Relaxed crystal structures

Ga15WSe40 (P1), relaxed in r2SCAN+rVV10:
{"group": "P1", "cell": {"a": 12.016, "b": 11.989, "c": 12.649, "alpha": 117.62, "beta": 62.86, "gamma": 100.86}, "sites": [["W", "1a", 0.944, 0.2912, 0.1027], ["Ga", "1a", 0.576, 0.1762, 0.8777], ["Ga", "1a", 0.2974, 0.6996, 0.6216], ["Ga", "1a", 0.9503, 0.5417, 0.3762], ["Ga", "1a", 0.6661, 0.0789, 0.1284], ["Ga", "1a", 0.3262, 0.9235, 0.8764], ["Ga", "1a", 0.0475, 0.4544, 0.6237], ["Ga", "1a", 0.6994, 0.3009, 0.3856], ["Ga", "1a", 0.4202, 0.8276, 0.1235], ["Ga", "1a", 0.0782, 0.6775, 0.8788], ["Ga", "1a", 0.7955, 0.2031, 0.6244], ["Ga", "1a", 0.4483, 0.0468, 0.3783], ["Ga", "1a", 0.1728, 0.5704, 0.1211], ["Ga", "1a", 0.8258, 0.4254, 0.8806], ["Ga", "1a", 0.5507, 0.9513, 0.6206], ["Ga", "1a", 0.1998, 0.7978, 0.3771], ["Se", "1a", -0.0177, 0.0377, -0.0288], ["Se", "1a", 0.8016, 0.1985, 0.8162], ["Se", "1a", 0.7075, 0.3028, 0.187], ["Se", "1a", 0.4342, 0.3133, 0.0877], ["Se", "1a", 0.0808, 0.1822, 0.8718], ["Se", "1a", 0.3899, 0.3606, 0.5225], ["Se", "1a", 0.1778, 0.5712, 0.3163], ["Se", "1a", 0.0708, 0.6818, 0.6871], ["Se", "1a", 0.8142, 0.6882, 0.5852], ["Se", "1a", 0.4385, 0.5635, 0.4115], ["Se", "1a", 0.7689, 0.7366, 0.0266], ["Se", "1a", 0.5519, 0.9485, 0.816], ["Se", "1a", 0.4424, 0.0557, 0.188], ["Se", "1a", 0.1886, 0.0657, 0.0858], ["Se", "1a", 0.8089, 0.9458, 0.9158], ["Se", "1a", 0.106, 0.1426, 0.478], ["Se", "1a", 0.9231, 0.3183, 0.3262], ["Se", "1a", 0.8209, 0.431, 0.6883], ["Se", "1a", 0.5549, 0.4394, 0.5931], ["Se", "1a", 0.1823, 0.3118, 0.4135], ["Se", "1a", 0.4858, 0.5193, -0.0235], ["Se", "1a", 0.3046, 0.6971, 0.8139], ["Se", "1a", 0.1944, 0.7991, 0.1833], ["Se", "1a", 0.9383, 0.8143, 0.0894], ["Se", "1a", 0.5596, 0.6893, 0.9138], ["Se", "1a", 0.8893, 0.8563, 0.5197], ["Se", "1a", 0.6738, 0.0714, 0.3186], ["Se", "1a", 0.5697, 0.1788, 0.6854], ["Se", "1a", 0.3135, 0.1915, 0.5865], ["Se", "1a", 0.936, 0.065, 0.4149], ["Se", "1a", 0.2642, 0.2359, 0.0233], ["Se", "1a", 0.0525, 0.4498, 0.816], ["Se", "1a", 0.9507, 0.5302, 0.1763], ["Se", "1a", 0.6915, 0.5682, 0.0907], ["Se", "1a", 0.3182, 0.439, 0.9104], ["Se", "1a", 0.6078, 0.6401, 0.4764], ["Se", "1a", 0.4257, 0.8203, 0.3143], ["Se", "1a", 0.3245, 0.9266, 0.6815], ["Se", "1a", 0.0577, 0.935, 0.5855], ["Se", "1a", 0.6847, 0.8084, 0.4106]]}

Ga2Se5 (P-1), relaxed in r2SCAN+rVV10:
{"group": "P-1", "cell": {"a": 6.567, "b": 7.645, "c": 9.284, "alpha": 90.01, "beta": 124.84, "gamma": 73.19}, "sites": [["Ga", "2i", 0.7564, 0.5595, 0.5968], ["Ga", "2i", 0.7572, 0.063, 0.5981], ["Se", "2i", 0.3699, 0.6582, 0.6066], ["Se", "2i", 0.3663, 0.1574, 0.6039], ["Se", "2i", 0.823, 0.5398, 0.1251], ["Se", "2i", 0.8225, 0.0477, 0.1238], ["Se", "2i", 0.9534, 0.2617, 0.0336]]}

Ga15IrSe40 (P1), relaxed in r2SCAN+rVV10:
{"group": "P1", "cell": {"a": 11.95, "b": 11.99, "c": 12.632, "alpha": 116.79, "beta": 62.38, "gamma": 100.81}, "sites": [["Ir", "1a", 0.965, 0.3053, 0.099], ["Ga", "1a", 0.5719, 0.1699, 0.8792], ["Ga", "1a", 0.2991, 0.6987, 0.6212], ["Ga", "1a", 0.9476, 0.5545, 0.394], ["Ga", "1a", 0.6854, 0.0791, 0.1204], ["Ga", "1a", 0.327, 0.9212, 0.877], ["Ga", "1a", 0.0475, 0.4538, 0.6233], ["Ga", "1a", 0.7078, 0.3017, 0.3772], ["Ga", "1a", 0.4236, 0.83, 0.1233], ["Ga", "1a", 0.0752, 0.67, 0.8768], ["Ga", "1a", 0.795, 0.2019, 0.6227], ["Ga", "1a", 0.4542, 0.0495, 0.3757], ["Ga", "1a", 0.1688, 0.5812, 0.1325], ["Ga", "1a", 0.8249, 0.4219, 0.8789], ["Ga", "1a", 0.5504, 0.9522, 0.6223], ["Ga", "1a", 0.2055, 0.8004, 0.3781], ["Se", "1a", 0.0142, -0.0187, 0.0276], ["Se", "1a", 0.8007, 0.1957, 0.8143], ["Se", "1a", 0.7326, 0.2995, 0.1711], ["Se", "1a", 0.4359, 0.3089, 0.0896], ["Se", "1a", 0.0573, 0.1704, 0.8729], ["Se", "1a", 0.3939, 0.3591, 0.5183], ["Se", "1a", 0.1794, 0.5763, 0.3231], ["Se", "1a", 0.071, 0.6799, 0.6867], ["Se", "1a", 0.8096, 0.6985, 0.6003], ["Se", "1a", 0.4425, 0.5657, 0.4115], ["Se", "1a", 0.7313, 0.7629, -0.0238], ["Se", "1a", 0.5543, 0.9435, 0.8135], ["Se", "1a", 0.4546, 0.0559, 0.1815], ["Se", "1a", 0.186, 0.057, 0.0872], ["Se", "1a", 0.8135, 0.9312, 0.9106], ["Se", "1a", 0.1074, 0.1436, 0.4757], ["Se", "1a", 0.9342, 0.3281, 0.3142], ["Se", "1a", 0.8189, 0.4283, 0.6862], ["Se", "1a", 0.5603, 0.4343, 0.5872], ["Se", "1a", 0.1845, 0.3146, 0.4131], ["Se", "1a", 0.5125, 0.4786, 0.0263], ["Se", "1a", 0.3032, 0.6953, 0.8152], ["Se", "1a", 0.1941, 0.8045, 0.1879], ["Se", "1a", 0.9378, 0.809, 0.0874], ["Se", "1a", 0.5606, 0.6902, 0.914], ["Se", "1a", 0.8905, 0.859, 0.522], ["Se", "1a", 0.6801, 0.0733, 0.3179], ["Se", "1a", 0.5666, 0.1788, 0.6883], ["Se", "1a", 0.3143, 0.1894, 0.5834], ["Se", "1a", 0.937, 0.0689, 0.4119], ["Se", "1a", 0.2002, 0.2651, -0.0292], ["Se", "1a", 0.0525, 0.4444, 0.8134], ["Se", "1a", 0.9453, 0.5319, 0.1901], ["Se", "1a", 0.6822, 0.5558, 0.0885], ["Se", "1a", 0.2993, 0.4393, 0.9183], ["Se", "1a", 0.61, 0.6422, 0.4792], ["Se", "1a", 0.4323, 0.8236, 0.3133], ["Se", "1a", 0.3224, 0.9253, 0.6834], ["Se", "1a", 0.0609, 0.9363, 0.5847], ["Se", "1a", 0.6867, 0.8113, 0.4127]]}

Ga15NbSe40 (P1), relaxed in r2SCAN+rVV10:
{"group": "P1", "cell": {"a": 11.998, "b": 11.996, "c": 12.653, "alpha": 117.26, "beta": 62.67, "gamma": 100.7}, "sites": [["Nb", "1a", 0.956, 0.3124, 0.1168], ["Ga", "1a", 0.5736, 0.1723, 0.8799], ["Ga", "1a", 0.2995, 0.7008, 0.6209], ["Ga", "1a", 0.9558, 0.5437, 0.3753], ["Ga", "1a", 0.6763, 0.0809, 0.1249], ["Ga", "1a", 0.329, 0.9232, 0.8746], ["Ga", "1a", 0.0439, 0.453, 0.6258], ["Ga", "1a", 0.7032, 0.2946, 0.3801], ["Ga", "1a", 0.4246, 0.8278, 0.1208], ["Ga", "1a", 0.0733, 0.6763, 0.8789], ["Ga", "1a", 0.7975, 0.2039, 0.6256], ["Ga", "1a", 0.4532, 0.0491, 0.3758], ["Ga", "1a", 0.1719, 0.5863, 0.1246], ["Ga", "1a", 0.8259, 0.4242, 0.8815], ["Ga", "1a", 0.5488, 0.9501, 0.6215], ["Ga", "1a", 0.2026, 0.7981, 0.3753], ["Se", "1a", 0.0176, -0.0128, 0.0196], ["Se", "1a", 0.8007, 0.1967, 0.8176], ["Se", "1a", 0.7109, 0.3039, 0.1872], ["Se", "1a", 0.4382, 0.3133, 0.0902], ["Se", "1a", 0.0724, 0.1727, 0.8805], ["Se", "1a", 0.3569, 0.3912, 0.4782], ["Se", "1a", 0.1812, 0.5711, 0.3104], ["Se", "1a", 0.0719, 0.6796, 0.6843], ["Se", "1a", 0.8122, 0.682, 0.5831], ["Se", "1a", 0.4349, 0.5589, 0.4119], ["Se", "1a", 0.7323, 0.7663, -0.0234], ["Se", "1a", 0.5549, 0.9451, 0.8131], ["Se", "1a", 0.4489, 0.0541, 0.1834], ["Se", "1a", 0.1874, 0.0621, 0.0833], ["Se", "1a", 0.8089, 0.9359, 0.9135], ["Se", "1a", 0.1408, 0.1087, 0.5227], ["Se", "1a", 0.9273, 0.3207, 0.3368], ["Se", "1a", 0.8168, 0.4308, 0.6927], ["Se", "1a", 0.5635, 0.4385, 0.5887], ["Se", "1a", 0.1861, 0.3171, 0.4161], ["Se", "1a", 0.5158, 0.482, 0.0265], ["Se", "1a", 0.3007, 0.6974, 0.816], ["Se", "1a", 0.1973, 0.8106, 0.1866], ["Se", "1a", 0.9379, 0.8207, 0.0884], ["Se", "1a", 0.5639, 0.6893, 0.9115], ["Se", "1a", 0.8587, 0.8916, 0.4762], ["Se", "1a", 0.6783, 0.067, 0.3146], ["Se", "1a", 0.5705, 0.1779, 0.6865], ["Se", "1a", 0.3111, 0.1848, 0.5851], ["Se", "1a", 0.9333, 0.063, 0.415], ["Se", "1a", 0.2193, 0.2705, -0.027], ["Se", "1a", 0.0526, 0.4502, 0.8172], ["Se", "1a", 0.9479, 0.5489, 0.1823], ["Se", "1a", 0.6839, 0.5594, 0.0913], ["Se", "1a", 0.307, 0.4427, 0.9143], ["Se", "1a", 0.6411, 0.6057, 0.5223], ["Se", "1a", 0.4287, 0.8222, 0.3136], ["Se", "1a", 0.3228, 0.9269, 0.6826], ["Se", "1a", 0.0645, 0.9376, 0.5845], ["Se", "1a", 0.6899, 0.8142, 0.4119]]}

Ga15MoSe40 (P1), relaxed in r2SCAN+rVV10:
{"group": "P1", "cell": {"a": 12.006, "b": 12.047, "c": 12.653, "alpha": 117.45, "beta": 62.21, "gamma": 100.99}, "sites": [["Mo", "1a", 0.9587, 0.3197, 0.1214], ["Ga", "1a", 0.5707, 0.1719, 0.8797], ["Ga", "1a", 0.2969, 0.7009, 0.6209], ["Ga", "1a", 0.9571, 0.5447, 0.3734], ["Ga", "1a", 0.6811, 0.0815, 0.1214], ["Ga", "1a", 0.3273, 0.9234, 0.8764], ["Ga", "1a", 0.0466, 0.4541, 0.625], ["Ga", "1a", 0.7067, 0.2981, 0.3772], ["Ga", "1a", 0.4237, 0.8325, 0.123], ["Ga", "1a", 0.0746, 0.6731, 0.8776], ["Ga", "1a", 0.7943, 0.2025, 0.6251], ["Ga", "1a", 0.4521, 0.0511, 0.3776], ["Ga", "1a", 0.175, 0.5906, 0.1217], ["Ga", "1a", 0.824, 0.4244, 0.8821], ["Ga", "1a", 0.5493, 0.9528, 0.6211], ["Ga", "1a", 0.2036, 0.8033, 0.3773], ["Se", "1a", 0.0171, -0.0165, 0.0268], ["Se", "1a", 0.7984, 0.1979, 0.8175], ["Se", "1a", 0.7189, 0.3035, 0.1807], ["Se", "1a", 0.433, 0.3127, 0.0899], ["Se", "1a", 0.0467, 0.174, 0.8909], ["Se", "1a", 0.3933, 0.3605, 0.5228], ["Se", "1a", 0.1812, 0.5762, 0.3115], ["Se", "1a", 0.0694, 0.6798, 0.6867], ["Se", "1a", 0.8144, 0.6858, 0.5806], ["Se", "1a", 0.4389, 0.5651, 0.41], ["Se", "1a", 0.7305, 0.7657, -0.0234], ["Se", "1a", 0.5539, 0.9449, 0.8119], ["Se", "1a", 0.4522, 0.0577, 0.184], ["Se", "1a", 0.1869, 0.0599, 0.088], ["Se", "1a", 0.8119, 0.9324, 0.9106], ["Se", "1a", 0.1066, 0.1442, 0.4796], ["Se", "1a", 0.9317, 0.3212, 0.331], ["Se", "1a", 0.8187, 0.4288, 0.6894], ["Se", "1a", 0.562, 0.4365, 0.5868], ["Se", "1a", 0.1858, 0.3125, 0.4154], ["Se", "1a", 0.5126, 0.4809, 0.0266], ["Se", "1a", 0.3022, 0.6979, 0.8139], ["Se", "1a", 0.1956, 0.8145, 0.1896], ["Se", "1a", 0.9373, 0.8146, 0.0895], ["Se", "1a", 0.5614, 0.6904, 0.9132], ["Se", "1a", 0.8907, 0.857, 0.5198], ["Se", "1a", 0.6788, 0.0717, 0.3162], ["Se", "1a", 0.5675, 0.1793, 0.6876], ["Se", "1a", 0.3144, 0.1925, 0.5881], ["Se", "1a", 0.938, 0.067, 0.4144], ["Se", "1a", 0.1964, 0.277, -0.0222], ["Se", "1a", 0.0516, 0.4476, 0.8161], ["Se", "1a", 0.9505, 0.5447, 0.1768], ["Se", "1a", 0.6806, 0.5591, 0.0922], ["Se", "1a", 0.3123, 0.4476, 0.9142], ["Se", "1a", 0.6082, 0.6415, 0.4734], ["Se", "1a", 0.4297, 0.8252, 0.3138], ["Se", "1a", 0.3216, 0.9274, 0.6837], ["Se", "1a", 0.057, 0.9346, 0.5877], ["Se", "1a", 0.6854, 0.8107, 0.4099]]}

Ga15OsSe40 (P1), relaxed in r2SCAN+rVV10:
{"group": "P1", "cell": {"a": 11.978, "b": 12.004, "c": 12.615, "alpha": 117.18, "beta": 62.44, "gamma": 100.86}, "sites": [["Os", "1a", 0.9613, 0.3119, 0.1045], ["Ga", "1a", 0.5728, 0.1707, 0.8792], ["Ga", "1a", 0.2981, 0.6994, 0.6202], ["Ga", "1a", 0.9524, 0.5483, 0.3814], ["Ga", "1a", 0.6841, 0.0818, 0.1227], ["Ga", "1a", 0.3271, 0.9232, 0.8766], ["Ga", "1a", 0.047, 0.4538, 0.6226], ["Ga", "1a", 0.705, 0.3017, 0.3823], ["Ga", "1a", 0.4244, 0.8315, 0.1222], ["Ga", "1a", 0.0745, 0.6724, 0.8766], ["Ga", "1a", 0.7951, 0.2016, 0.6228], ["Ga", "1a", 0.453, 0.0498, 0.3769], ["Ga", "1a", 0.1712, 0.5855, 0.1255], ["Ga", "1a", 0.8249, 0.4235, 0.8795], ["Ga", "1a", 0.5501, 0.9519, 0.6211], ["Ga", "1a", 0.2044, 0.8013, 0.3765], ["Se", "1a", 0.0153, -0.0164, 0.0257], ["Se", "1a", 0.8009, 0.1968, 0.8152], ["Se", "1a", 0.729, 0.3032, 0.1779], ["Se", "1a", 0.4371, 0.3113, 0.0902], ["Se", "1a", 0.0569, 0.1739, 0.8806], ["Se", "1a", 0.393, 0.3598, 0.5215], ["Se", "1a", 0.1801, 0.575, 0.3152], ["Se", "1a", 0.0705, 0.6801, 0.6852], ["Se", "1a", 0.8125, 0.692, 0.589], ["Se", "1a", 0.4409, 0.5642, 0.4103], ["Se", "1a", 0.7314, 0.7646, -0.024], ["Se", "1a", 0.5539, 0.9439, 0.8129], ["Se", "1a", 0.4543, 0.0575, 0.1828], ["Se", "1a", 0.1858, 0.0603, 0.0871], ["Se", "1a", 0.8122, 0.9329, 0.911], ["Se", "1a", 0.1071, 0.1436, 0.4764], ["Se", "1a", 0.9328, 0.3234, 0.3159], ["Se", "1a", 0.8191, 0.4283, 0.686], ["Se", "1a", 0.5575, 0.4369, 0.5925], ["Se", "1a", 0.185, 0.3132, 0.4126], ["Se", "1a", 0.5135, 0.4798, 0.0259], ["Se", "1a", 0.3019, 0.6972, 0.8152], ["Se", "1a", 0.1957, 0.8094, 0.1867], ["Se", "1a", 0.9374, 0.8133, 0.088], ["Se", "1a", 0.5618, 0.6904, 0.9123], ["Se", "1a", 0.8907, 0.8584, 0.5199], ["Se", "1a", 0.6781, 0.0722, 0.3193], ["Se", "1a", 0.5675, 0.1788, 0.6878], ["Se", "1a", 0.3133, 0.1903, 0.5859], ["Se", "1a", 0.9375, 0.0675, 0.4116], ["Se", "1a", 0.2028, 0.2717, -0.0242], ["Se", "1a", 0.0521, 0.4466, 0.8139], ["Se", "1a", 0.9482, 0.5379, 0.1806], ["Se", "1a", 0.6823, 0.5583, 0.0897], ["Se", "1a", 0.3041, 0.4402, 0.9143], ["Se", "1a", 0.6089, 0.6411, 0.4768], ["Se", "1a", 0.4304, 0.8234, 0.3129], ["Se", "1a", 0.3226, 0.9261, 0.6823], ["Se", "1a", 0.0593, 0.9355, 0.5854], ["Se", "1a", 0.6859, 0.8097, 0.4106]]}

PtGa15Se40 (P1), relaxed in r2SCAN+rVV10:
{"group": "P1", "cell": {"a": 11.952, "b": 12.038, "c": 12.62, "alpha": 117.05, "beta": 62.49, "gamma": 101.01}, "sites": [["Pt", "1a", 0.9643, 0.3001, 0.1025], ["Ga", "1a", 0.573, 0.1703, 0.879], ["Ga", "1a", 0.2987, 0.6996, 0.6204], ["Ga", "1a", 0.9461, 0.555, 0.3854], ["Ga", "1a", 0.6868, 0.0765, 0.1197], ["Ga", "1a", 0.328, 0.9224, 0.8767], ["Ga", "1a", 0.0476, 0.4546, 0.6231], ["Ga", "1a", 0.7088, 0.3011, 0.3784], ["Ga", "1a", 0.4253, 0.8293, 0.1214], ["Ga", "1a", 0.0751, 0.6727, 0.8765], ["Ga", "1a", 0.7963, 0.2023, 0.6226], ["Ga", "1a", 0.4555, 0.0492, 0.3749], ["Ga", "1a", 0.1669, 0.5833, 0.1301], ["Ga", "1a", 0.8254, 0.4239, 0.8799], ["Ga", "1a", 0.5507, 0.9522, 0.6215], ["Ga", "1a", 0.2053, 0.801, 0.3761], ["Se", "1a", 0.0164, -0.0172, 0.0253], ["Se", "1a", 0.8016, 0.1977, 0.8155], ["Se", "1a", 0.7325, 0.2969, 0.1717], ["Se", "1a", 0.436, 0.3091, 0.0888], ["Se", "1a", 0.0571, 0.1808, 0.8671], ["Se", "1a", 0.3946, 0.3596, 0.5166], ["Se", "1a", 0.1768, 0.5774, 0.3203], ["Se", "1a", 0.0709, 0.6801, 0.6851], ["Se", "1a", 0.8107, 0.6981, 0.594], ["Se", "1a", 0.4414, 0.5662, 0.4107], ["Se", "1a", 0.7323, 0.7626, -0.0245], ["Se", "1a", 0.5553, 0.9444, 0.8129], ["Se", "1a", 0.4569, 0.0548, 0.1799], ["Se", "1a", 0.1877, 0.0591, 0.0865], ["Se", "1a", 0.8152, 0.9298, 0.9095], ["Se", "1a", 0.1087, 0.1441, 0.476], ["Se", "1a", 0.9318, 0.3326, 0.3262], ["Se", "1a", 0.8191, 0.4282, 0.6866], ["Se", "1a", 0.5612, 0.4353, 0.586], ["Se", "1a", 0.1853, 0.3147, 0.4136], ["Se", "1a", 0.5128, 0.4785, 0.026], ["Se", "1a", 0.3033, 0.6971, 0.8147], ["Se", "1a", 0.1969, 0.8058, 0.1847], ["Se", "1a", 0.9395, 0.8131, 0.0873], ["Se", "1a", 0.5619, 0.6894, 0.9122], ["Se", "1a", 0.8908, 0.8618, 0.5214], ["Se", "1a", 0.6816, 0.0734, 0.3182], ["Se", "1a", 0.5681, 0.1784, 0.6874], ["Se", "1a", 0.3164, 0.1906, 0.5818], ["Se", "1a", 0.9381, 0.069, 0.412], ["Se", "1a", 0.199, 0.2605, -0.0355], ["Se", "1a", 0.0528, 0.448, 0.8147], ["Se", "1a", 0.9449, 0.5453, 0.1871], ["Se", "1a", 0.6819, 0.5562, 0.0898], ["Se", "1a", 0.2989, 0.4376, 0.9185], ["Se", "1a", 0.61, 0.6429, 0.4777], ["Se", "1a", 0.4322, 0.824, 0.3129], ["Se", "1a", 0.3227, 0.9258, 0.6828], ["Se", "1a", 0.0619, 0.9365, 0.5839], ["Se", "1a", 0.6867, 0.8116, 0.4118]]}

Ga15HfSe40 (P1), relaxed in r2SCAN+rVV10:
{"group": "P1", "cell": {"a": 12.022, "b": 11.763, "c": 12.718, "alpha": 116.13, "beta": 62.15, "gamma": 99.45}, "sites": [["Hf", "1a", 1.0068, 0.2563, 0.0951], ["Ga", "1a", 0.5725, 0.1737, 0.88], ["Ga", "1a", 0.3013, 0.7039, 0.6238], ["Ga", "1a", 0.9565, 0.5317, 0.3708], ["Ga", "1a", 0.677, 0.0753, 0.1274], ["Ga", "1a", 0.3112, 0.9393, 0.8755], ["Ga", "1a", 0.0517, 0.4527, 0.6285], ["Ga", "1a", 0.7107, 0.2918, 0.3741], ["Ga", "1a", 0.4255, 0.8263, 0.1227], ["Ga", "1a", 0.069, 0.6763, 0.8821], ["Ga", "1a", 0.802, 0.2034, 0.6258], ["Ga", "1a", 0.4481, 0.0481, 0.3787], ["Ga", "1a", 0.1799, 0.5799, 0.1243], ["Ga", "1a", 0.829, 0.4183, 0.882], ["Ga", "1a", 0.5508, 0.9541, 0.6225], ["Ga", "1a", 0.1994, 0.7961, 0.3748], ["Se", "1a", -0.0112, -0.0169, -0.0085], ["Se", "1a", 0.7998, 0.1893, 0.8156], ["Se", "1a", 0.7468, 0.2886, 0.1684], ["Se", "1a", 0.4472, 0.3137, 0.0966], ["Se", "1a", 0.0418, 0.1405, 0.8654], ["Se", "1a", 0.3989, 0.3938, 0.4981], ["Se", "1a", 0.1823, 0.5654, 0.3125], ["Se", "1a", 0.0735, 0.6805, 0.6855], ["Se", "1a", 0.8066, 0.6767, 0.572], ["Se", "1a", 0.4395, 0.5575, 0.4168], ["Se", "1a", 0.7352, 0.7508, -0.0083], ["Se", "1a", 0.5375, 0.9468, 0.8206], ["Se", "1a", 0.4512, 0.0568, 0.1851], ["Se", "1a", 0.1587, 0.0792, 0.0817], ["Se", "1a", 0.8078, 0.9232, 0.9143], ["Se", "1a", 0.1442, 0.1444, 0.5019], ["Se", "1a", 0.9254, 0.3114, 0.353], ["Se", "1a", 0.8231, 0.4329, 0.6967], ["Se", "1a", 0.5577, 0.4319, 0.577], ["Se", "1a", 0.1902, 0.3088, 0.4202], ["Se", "1a", 0.5179, 0.4843, 0.029], ["Se", "1a", 0.2946, 0.7099, 0.8246], ["Se", "1a", 0.1979, 0.808, 0.1846], ["Se", "1a", 0.926, 0.818, 0.0892], ["Se", "1a", 0.5711, 0.6876, 0.9167], ["Se", "1a", 0.8933, 0.8902, 0.4932], ["Se", "1a", 0.6736, 0.0622, 0.3188], ["Se", "1a", 0.5739, 0.1838, 0.6877], ["Se", "1a", 0.3004, 0.1848, 0.5851], ["Se", "1a", 0.9383, 0.0583, 0.4169], ["Se", "1a", 0.255, 0.2726, -0.0392], ["Se", "1a", 0.0552, 0.4466, 0.8201], ["Se", "1a", 0.968, 0.5091, 0.1638], ["Se", "1a", 0.6858, 0.5575, 0.0931], ["Se", "1a", 0.3257, 0.4501, 0.9112], ["Se", "1a", 0.6473, 0.6415, 0.4939], ["Se", "1a", 0.4246, 0.8181, 0.3155], ["Se", "1a", 0.3241, 0.9315, 0.6736], ["Se", "1a", 0.0469, 0.9283, 0.5789], ["Se", "1a", 0.6875, 0.8072, 0.4145]]}

AuGa15Se40 (P1), relaxed in r2SCAN+rVV10:
{"group": "P1", "cell": {"a": 12.1, "b": 11.968, "c": 12.563, "alpha": 117.26, "beta": 62.92, "gamma": 101.06}, "sites": [["Au", "1a", 0.9686, 0.2875, 0.1045], ["Ga", "1a", 0.5775, 0.1751, 0.8783], ["Ga", "1a", 0.2984, 0.7003, 0.6226], ["Ga", "1a", 0.9508, 0.5452, 0.3813], ["Ga", "1a", 0.6625, 0.0899, 0.1294], ["Ga", "1a", 0.328, 0.9219, 0.8776], ["Ga", "1a", 0.0477, 0.4546, 0.6243], ["Ga", "1a", 0.6917, 0.3092, 0.3748], ["Ga", "1a", 0.4231, 0.8241, 0.1218], ["Ga", "1a", 0.0806, 0.6763, 0.8808], ["Ga", "1a", 0.7955, 0.2038, 0.6243], ["Ga", "1a", 0.4498, 0.0468, 0.3757], ["Ga", "1a", 0.1791, 0.566, 0.1208], ["Ga", "1a", 0.8263, 0.4244, 0.8825], ["Ga", "1a", 0.5511, 0.9524, 0.621], ["Ga", "1a", 0.2029, 0.7964, 0.3768], ["Se", "1a", -0.0099, 0.0448, -0.0404], ["Se", "1a", 0.8011, 0.1976, 0.8165], ["Se", "1a", 0.6848, 0.308, 0.1854], ["Se", "1a", 0.4362, 0.3076, 0.0899], ["Se", "1a", 0.0695, 0.1856, 0.8623], ["Se", "1a", 0.3852, 0.3608, 0.526], ["Se", "1a", 0.1769, 0.5704, 0.3219], ["Se", "1a", 0.073, 0.6823, 0.6888], ["Se", "1a", 0.8153, 0.6913, 0.5869], ["Se", "1a", 0.438, 0.5643, 0.4134], ["Se", "1a", 0.7727, 0.7368, 0.0281], ["Se", "1a", 0.5522, 0.9472, 0.8165], ["Se", "1a", 0.4416, 0.0496, 0.1827], ["Se", "1a", 0.1899, 0.0619, 0.0855], ["Se", "1a", 0.8102, 0.9512, 0.9204], ["Se", "1a", 0.1054, 0.1432, 0.4769], ["Se", "1a", 0.9112, 0.3249, 0.3373], ["Se", "1a", 0.8227, 0.4319, 0.6885], ["Se", "1a", 0.553, 0.4387, 0.5904], ["Se", "1a", 0.1802, 0.3139, 0.4133], ["Se", "1a", 0.4896, 0.517, -0.0219], ["Se", "1a", 0.3053, 0.6954, 0.8152], ["Se", "1a", 0.1984, 0.7932, 0.1797], ["Se", "1a", 0.9417, 0.8123, 0.0906], ["Se", "1a", 0.563, 0.687, 0.9137], ["Se", "1a", 0.8913, 0.8575, 0.5164], ["Se", "1a", 0.6718, 0.0794, 0.3189], ["Se", "1a", 0.5713, 0.1798, 0.6855], ["Se", "1a", 0.3141, 0.1875, 0.5854], ["Se", "1a", 0.9357, 0.0675, 0.4145], ["Se", "1a", 0.2712, 0.2323, 0.0225], ["Se", "1a", 0.0519, 0.4483, 0.8177], ["Se", "1a", 0.9601, 0.5204, 0.1704], ["Se", "1a", 0.6954, 0.568, 0.0925], ["Se", "1a", 0.3237, 0.436, 0.9109], ["Se", "1a", 0.6061, 0.6411, 0.4786], ["Se", "1a", 0.4264, 0.8201, 0.3164], ["Se", "1a", 0.3261, 0.9272, 0.6824], ["Se", "1a", 0.0593, 0.934, 0.5823], ["Se", "1a", 0.6839, 0.8104, 0.4114]]}

AgGa15Se40 (P1), relaxed in r2SCAN+rVV10:
{"group": "P1", "cell": {"a": 11.968, "b": 12.068, "c": 12.565, "alpha": 117.19, "beta": 62.8, "gamma": 100.92}, "sites": [["Ag", "1a", 0.9598, 0.289, 0.1094], ["Ga", "1a", 0.574, 0.1702, 0.8801], ["Ga", "1a", 0.2974, 0.6987, 0.6202], ["Ga", "1a", 0.9418, 0.5539, 0.3755], ["Ga", "1a", 0.6794, 0.0735, 0.1212], ["Ga", "1a", 0.3275, 0.9234, 0.8766], ["Ga", "1a", 0.0449, 0.455, 0.625], ["Ga", "1a", 0.7047, 0.2994, 0.378], ["Ga", "1a", 0.4235, 0.8265, 0.1218], ["Ga", "1a", 0.0739, 0.6744, 0.8783], ["Ga", "1a", 0.7951, 0.2027, 0.6244], ["Ga", "1a", 0.452, 0.0477, 0.3765], ["Ga", "1a", 0.1615, 0.5856, 0.1288], ["Ga", "1a", 0.8249, 0.4244, 0.8833], ["Ga", "1a", 0.55, 0.9514, 0.6215], ["Ga", "1a", 0.2021, 0.8001, 0.3765], ["Se", "1a", 0.0169, -0.0177, 0.0195], ["Se", "1a", 0.8016, 0.1981, 0.8175], ["Se", "1a", 0.7198, 0.2918, 0.1728], ["Se", "1a", 0.4374, 0.3095, 0.0902], ["Se", "1a", 0.0698, 0.1813, 0.8642], ["Se", "1a", 0.3907, 0.3596, 0.517], ["Se", "1a", 0.1716, 0.5769, 0.3187], ["Se", "1a", 0.07, 0.6796, 0.6848], ["Se", "1a", 0.8116, 0.6963, 0.5897], ["Se", "1a", 0.4398, 0.5651, 0.4106], ["Se", "1a", 0.7314, 0.7614, -0.0224], ["Se", "1a", 0.5537, 0.9448, 0.8148], ["Se", "1a", 0.4522, 0.0513, 0.1803], ["Se", "1a", 0.1864, 0.0626, 0.0841], ["Se", "1a", 0.8103, 0.9279, 0.9111], ["Se", "1a", 0.106, 0.1443, 0.4767], ["Se", "1a", 0.9223, 0.3364, 0.3432], ["Se", "1a", 0.817, 0.4285, 0.6902], ["Se", "1a", 0.5577, 0.4346, 0.5856], ["Se", "1a", 0.181, 0.3144, 0.4145], ["Se", "1a", 0.5132, 0.479, 0.0281], ["Se", "1a", 0.3016, 0.6988, 0.8167], ["Se", "1a", 0.1977, 0.8075, 0.1837], ["Se", "1a", 0.9403, 0.8181, 0.0888], ["Se", "1a", 0.5615, 0.6867, 0.9131], ["Se", "1a", 0.8886, 0.8644, 0.5257], ["Se", "1a", 0.6776, 0.0726, 0.3201], ["Se", "1a", 0.5678, 0.1775, 0.6881], ["Se", "1a", 0.3144, 0.1915, 0.5831], ["Se", "1a", 0.9354, 0.0689, 0.413], ["Se", "1a", 0.2111, 0.2625, -0.0421], ["Se", "1a", 0.0516, 0.4503, 0.8175], ["Se", "1a", 0.9437, 0.5573, 0.1835], ["Se", "1a", 0.6815, 0.5564, 0.0935], ["Se", "1a", 0.3019, 0.4414, 0.9168], ["Se", "1a", 0.6089, 0.6426, 0.4781], ["Se", "1a", 0.4285, 0.8234, 0.3161], ["Se", "1a", 0.3233, 0.924, 0.6805], ["Se", "1a", 0.0612, 0.937, 0.5866], ["Se", "1a", 0.6861, 0.8107, 0.4122]]}
